Relaxed structures from a DFT study of HCN adsorbed on Si-terminated Mo3Si(110)

They can include metastable forms and reference structures, such as a clean host or a free molecule. Learned potentials proposed many of the starting structures, and made any amorphous part.

A slab (CHMo48NSi24), relaxed in rev-vdW-DF2 with the first 32 atoms held:
75
Lattice="11.9807 0 0 -3.9936 11.2955 0 0 0 22.5" pbc="T T F"
Si 5.99 0 6
Si 9.984 1.412 6
Si 1.997 2.824 6
Si 5.99 4.236 6
Si -1.997 5.648 6
Si 1.997 7.06 6
Si 5.99 8.472 6
Si -1.997 9.884 6
Mo 0.499 0.706 6.865
Mo 3.494 0.706 6.865
Mo -0.499 3.53 6.865
Mo 8.486 3.53 6.865
Mo 4.493 6.354 6.865
Mo 7.488 6.354 6.865
Mo 0.499 9.178 6.865
Mo 3.494 9.178 6.865
Mo 7.987 0.706 7.729
Mo 5.99 2.118 7.729
Mo 3.994 3.53 7.729
Mo 1.997 4.942 7.729
Mo 0 6.354 7.729
Mo -1.997 7.766 7.729
Mo 7.987 9.178 7.729
Mo 5.99 10.589 7.729
Mo 1.498 2.118 8.594
Mo 10.483 2.118 8.594
Mo 6.489 4.942 8.594
Mo 9.485 4.942 8.594
Mo 2.496 7.766 8.594
Mo 5.491 7.766 8.594
Mo -1.498 10.589 8.594
Mo 1.498 10.589 8.594
Si 0.013 0.009 9.444
Si 3.978 1.396 9.414
Si 7.996 2.831 9.439
Si -0.007 4.218 9.431
Si 3.99 5.653 9.428
Si 7.974 7.051 9.43
Si 0.009 8.484 9.44
Si 3.981 9.864 9.447
Mo 9.43 0.614 10.314
Mo 6.53 0.79 10.319
Mo 5.437 3.462 10.307
Mo 1.447 6.277 10.303
Mo -1.443 6.442 10.318
Mo -2.557 9.096 10.32
Mo 6.548 9.254 10.322
Mo 2.545 3.601 10.361
Mo 2.006 0.721 11.162
Mo -0.015 2.103 11.171
Mo 9.978 3.53 11.157
Mo 7.999 4.956 11.156
Mo 5.997 6.334 11.177
Mo 3.987 7.731 11.177
Mo 1.997 9.17 11.16
Mo 0.001 10.58 11.171
Mo 4.448 2.031 12.067
Mo 7.557 2.189 12.088
Mo 0.41 4.888 12.056
Mo 8.442 7.708 12.112
Mo -0.452 7.824 12.11
Mo 4.448 10.527 12.106
Mo 7.533 10.649 12.11
Mo 3.562 4.981 12.172
Si 6.04 0.057 12.696
Si 9.931 1.332 12.694
Si -1.962 5.724 12.692
Si 1.941 6.985 12.69
Si 6.03 8.528 12.69
Si -2.043 9.823 12.69
Si 1.938 2.874 12.772
Si 6.019 4.146 12.762
N 4.522 3.512 13.59
C 3.198 3.781 13.947
H 2.968 4.214 14.929

A slab (CHMo48NSi24), relaxed in rev-vdW-DF2 with the first 32 atoms held:
75
Lattice="11.9807 0 0 -3.9936 11.2955 0 0 0 22.5" pbc="T T F"
Si 5.99 0 6
Si 9.984 1.412 6
Si 1.997 2.824 6
Si 5.99 4.236 6
Si -1.997 5.648 6
Si 1.997 7.06 6
Si 5.99 8.472 6
Si -1.997 9.884 6
Mo 0.499 0.706 6.865
Mo 3.494 0.706 6.865
Mo -0.499 3.53 6.865
Mo 8.486 3.53 6.865
Mo 4.493 6.354 6.865
Mo 7.488 6.354 6.865
Mo 0.499 9.178 6.865
Mo 3.494 9.178 6.865
Mo 7.987 0.706 7.729
Mo 5.99 2.118 7.729
Mo 3.994 3.53 7.729
Mo 1.997 4.942 7.729
Mo 0 6.354 7.729
Mo -1.997 7.766 7.729
Mo 7.987 9.178 7.729
Mo 5.99 10.589 7.729
Mo 1.498 2.118 8.594
Mo 10.483 2.118 8.594
Mo 6.489 4.942 8.594
Mo 9.485 4.942 8.594
Mo 2.496 7.766 8.594
Mo 5.491 7.766 8.594
Mo -1.498 10.589 8.594
Mo 1.498 10.589 8.594
Si 0.008 0.02 9.443
Si 3.977 1.401 9.443
Si 7.996 2.828 9.442
Si -0.005 4.227 9.435
Si 4.003 5.66 9.442
Si 7.979 7.046 9.442
Si 0.013 8.48 9.436
Si 3.996 9.885 9.423
Mo 6.525 0.767 10.296
Mo 5.447 3.445 10.309
Mo 2.55 3.618 10.32
Mo 1.435 6.272 10.322
Mo -1.439 6.444 10.321
Mo -2.554 9.095 10.32
Mo 6.544 9.258 10.306
Mo 9.443 0.642 10.363
Mo 9.997 3.546 11.141
Mo 1.995 0.709 11.164
Mo 0.013 2.144 11.18
Mo 7.988 4.947 11.17
Mo 5.987 6.351 11.165
Mo 3.988 7.762 11.162
Mo 1.986 9.19 11.171
Mo -0.014 10.569 11.171
Mo 4.452 2.06 12.097
Mo 7.583 2.201 12.122
Mo 0.459 4.879 12.119
Mo 3.555 5.008 12.103
Mo 8.437 7.707 12.111
Mo -0.459 7.831 12.11
Mo 4.35 10.451 12.069
Mo 7.538 10.656 12.083
Si 2.062 2.896 12.698
Si 5.967 4.153 12.701
Si -1.952 5.712 12.689
Si 1.95 6.993 12.688
Si 6.025 8.555 12.69
Si -2.061 9.818 12.694
Si 6.001 0.126 12.758
Si 10.037 1.384 12.779
N 7.666 0.359 13.593
C 8.508 1.431 13.94
H 8.376 1.953 14.896

A slab (CHMo48NSi24), relaxed in rev-vdW-DF2 with the first 32 atoms held:
75
Lattice="11.9807 0 0 -3.9936 11.2955 0 0 0 22.5" pbc="T T F"
Si 5.99 0 6
Si 9.984 1.412 6
Si 1.997 2.824 6
Si 5.99 4.236 6
Si -1.997 5.648 6
Si 1.997 7.06 6
Si 5.99 8.472 6
Si -1.997 9.884 6
Mo 0.499 0.706 6.865
Mo 3.494 0.706 6.865
Mo -0.499 3.53 6.865
Mo 8.486 3.53 6.865
Mo 4.493 6.354 6.865
Mo 7.488 6.354 6.865
Mo 0.499 9.178 6.865
Mo 3.494 9.178 6.865
Mo 7.987 0.706 7.729
Mo 5.99 2.118 7.729
Mo 3.994 3.53 7.729
Mo 1.997 4.942 7.729
Mo 0 6.354 7.729
Mo -1.997 7.766 7.729
Mo 7.987 9.178 7.729
Mo 5.99 10.589 7.729
Mo 1.498 2.118 8.594
Mo 10.483 2.118 8.594
Mo 6.489 4.942 8.594
Mo 9.485 4.942 8.594
Mo 2.496 7.766 8.594
Mo 5.491 7.766 8.594
Mo -1.498 10.589 8.594
Mo 1.498 10.589 8.594
Si 0.005 0.014 9.434
Si 3.988 1.409 9.432
Si 7.994 2.833 9.446
Si 3.998 5.647 9.421
Si 7.978 7.047 9.429
Si 0.016 8.487 9.423
Si 3.976 9.876 9.445
Si -0.001 4.232 9.452
Mo 9.429 0.622 10.312
Mo 6.551 0.774 10.346
Mo 5.434 3.442 10.316
Mo 2.554 3.611 10.318
Mo -1.443 6.443 10.313
Mo -2.561 9.095 10.313
Mo 6.539 9.266 10.319
Mo 1.448 6.295 10.365
Mo 6.01 6.326 11.149
Mo 4.037 7.734 11.089
Mo -0.041 10.604 11.104
Mo 1.975 0.726 11.157
Mo -0.018 2.12 11.175
Mo 9.991 3.534 11.175
Mo 8.01 4.945 11.165
Mo 1.981 9.187 11.201
Mo 4.411 2.07 12.119
Mo 7.526 2.165 12.111
Mo 0.483 4.924 12.126
Mo 3.57 5.002 12.097
Mo 8.455 7.704 12.105
Mo -0.468 7.867 12.057
Mo 4.447 10.389 12.119
Mo 7.509 10.646 12.109
Si 9.906 1.308 12.702
Si 2.023 2.905 12.699
Si 5.961 4.158 12.688
Si -1.933 5.726 12.701
Si 6.052 8.477 12.688
Si -2.049 9.849 12.68
Si 5.959 0.188 12.779
Si 2.104 6.969 12.824
N 2.618 9.841 13.191
C 1.815 8.724 13.456
H 0.903 8.953 14.044

A slab (CHMo48NSi24), relaxed in rev-vdW-DF2 with the first 32 atoms held:
75
Lattice="11.9807 0 0 -3.9936 11.2955 0 0 0 22.5" pbc="T T F"
Si 5.99 0 6
Si 9.984 1.412 6
Si 1.997 2.824 6
Si 5.99 4.236 6
Si -1.997 5.648 6
Si 1.997 7.06 6
Si 5.99 8.472 6
Si -1.997 9.884 6
Mo 0.499 0.706 6.865
Mo 3.494 0.706 6.865
Mo -0.499 3.53 6.865
Mo 8.486 3.53 6.865
Mo 4.493 6.354 6.865
Mo 7.488 6.354 6.865
Mo 0.499 9.178 6.865
Mo 3.494 9.178 6.865
Mo 7.987 0.706 7.729
Mo 5.99 2.118 7.729
Mo 3.994 3.53 7.729
Mo 1.997 4.942 7.729
Mo 0 6.354 7.729
Mo -1.997 7.766 7.729
Mo 7.987 9.178 7.729
Mo 5.99 10.589 7.729
Mo 1.498 2.118 8.594
Mo 10.483 2.118 8.594
Mo 6.489 4.942 8.594
Mo 9.485 4.942 8.594
Mo 2.496 7.766 8.594
Mo 5.491 7.766 8.594
Mo -1.498 10.589 8.594
Mo 1.498 10.589 8.594
Si 3.982 1.395 9.439
Si 7.982 2.826 9.444
Si -0.001 4.222 9.43
Si 4.004 5.655 9.439
Si 7.979 7.045 9.434
Si 0.011 8.486 9.431
Si 3.988 9.88 9.433
Si -0.002 0.02 9.451
Mo 9.394 0.663 10.349
Mo 6.533 0.792 10.318
Mo 5.453 3.436 10.314
Mo 2.553 3.612 10.318
Mo 1.437 6.265 10.318
Mo -1.436 6.445 10.316
Mo -2.557 9.093 10.314
Mo 6.554 9.263 10.306
Mo 9.998 3.557 11.118
Mo 1.989 0.695 11.168
Mo 0.007 2.126 11.174
Mo 7.99 4.934 11.157
Mo 5.991 6.351 11.157
Mo 3.99 7.755 11.153
Mo 1.983 9.171 11.153
Mo -0.002 10.578 11.162
Mo 4.402 10.463 12.026
Mo 4.448 2.033 12.081
Mo 0.457 4.881 12.113
Mo 3.538 5 12.113
Mo 8.446 7.702 12.102
Mo -0.454 7.829 12.103
Mo 7.52 10.635 12.126
Mo 7.581 2.269 12.277
Si 6.055 0.079 12.701
Si 10.05 1.346 12.725
Si 2.055 2.886 12.688
Si 5.922 4.178 12.693
Si -1.952 5.701 12.682
Si 1.95 6.992 12.688
Si 6.036 8.527 12.679
Si -2.047 9.813 12.691
N 9.041 2.03 14.021
C 7.851 2.337 14.328
H 7.469 2.566 15.33

A slab (CHMo48NSi24), relaxed in rev-vdW-DF2 with the first 32 atoms held:
75
Lattice="11.9807 0 0 -3.9936 11.2955 0 0 0 22.5" pbc="T T F"
Si 5.99 0 6
Si 9.984 1.412 6
Si 1.997 2.824 6
Si 5.99 4.236 6
Si -1.997 5.648 6
Si 1.997 7.06 6
Si 5.99 8.472 6
Si -1.997 9.884 6
Mo 0.499 0.706 6.865
Mo 3.494 0.706 6.865
Mo -0.499 3.53 6.865
Mo 8.486 3.53 6.865
Mo 4.493 6.354 6.865
Mo 7.488 6.354 6.865
Mo 0.499 9.178 6.865
Mo 3.494 9.178 6.865
Mo 7.987 0.706 7.729
Mo 5.99 2.118 7.729
Mo 3.994 3.53 7.729
Mo 1.997 4.942 7.729
Mo 0 6.354 7.729
Mo -1.997 7.766 7.729
Mo 7.987 9.178 7.729
Mo 5.99 10.589 7.729
Mo 1.498 2.118 8.594
Mo 10.483 2.118 8.594
Mo 6.489 4.942 8.594
Mo 9.485 4.942 8.594
Mo 2.496 7.766 8.594
Mo 5.491 7.766 8.594
Mo -1.498 10.589 8.594
Mo 1.498 10.589 8.594
Si 3.989 1.405 9.433
Si 7.998 2.84 9.445
Si -0.011 4.223 9.444
Si 4.006 5.655 9.43
Si 7.988 7.059 9.424
Si 0.001 8.493 9.443
Si 3.987 9.868 9.441
Si 0.004 0.004 9.453
Mo 9.436 0.62 10.303
Mo 6.548 0.793 10.316
Mo 5.434 3.448 10.322
Mo 2.554 3.615 10.317
Mo 1.44 6.267 10.315
Mo -1.452 6.441 10.308
Mo 6.544 9.253 10.316
Mo -2.57 9.107 10.361
Mo 2.011 0.712 11.146
Mo 3.972 7.741 11.15
Mo 0 2.105 11.171
Mo 9.986 3.527 11.16
Mo 7.994 4.952 11.176
Mo 5.987 6.355 11.166
Mo 2.001 9.178 11.16
Mo 0.031 10.616 11.164
Mo 4.455 2.052 12.112
Mo 7.546 2.189 12.105
Mo 0.46 4.883 12.113
Mo 3.539 5.002 12.102
Mo -0.444 7.826 12.084
Mo 4.464 10.54 12.098
Mo 8.337 7.625 12.169
Mo 7.629 10.655 12.224
Si 6.064 0.073 12.692
Si 9.957 1.33 12.689
Si 2.044 2.88 12.687
Si 5.948 4.169 12.69
Si -1.938 5.714 12.699
Si 1.947 6.991 12.69
Si 5.982 8.555 12.657
Si -1.89 9.857 12.718
C 7.944 8.78 13.882
N -3.304 9.976 13.856
H 7.401 8.621 14.833
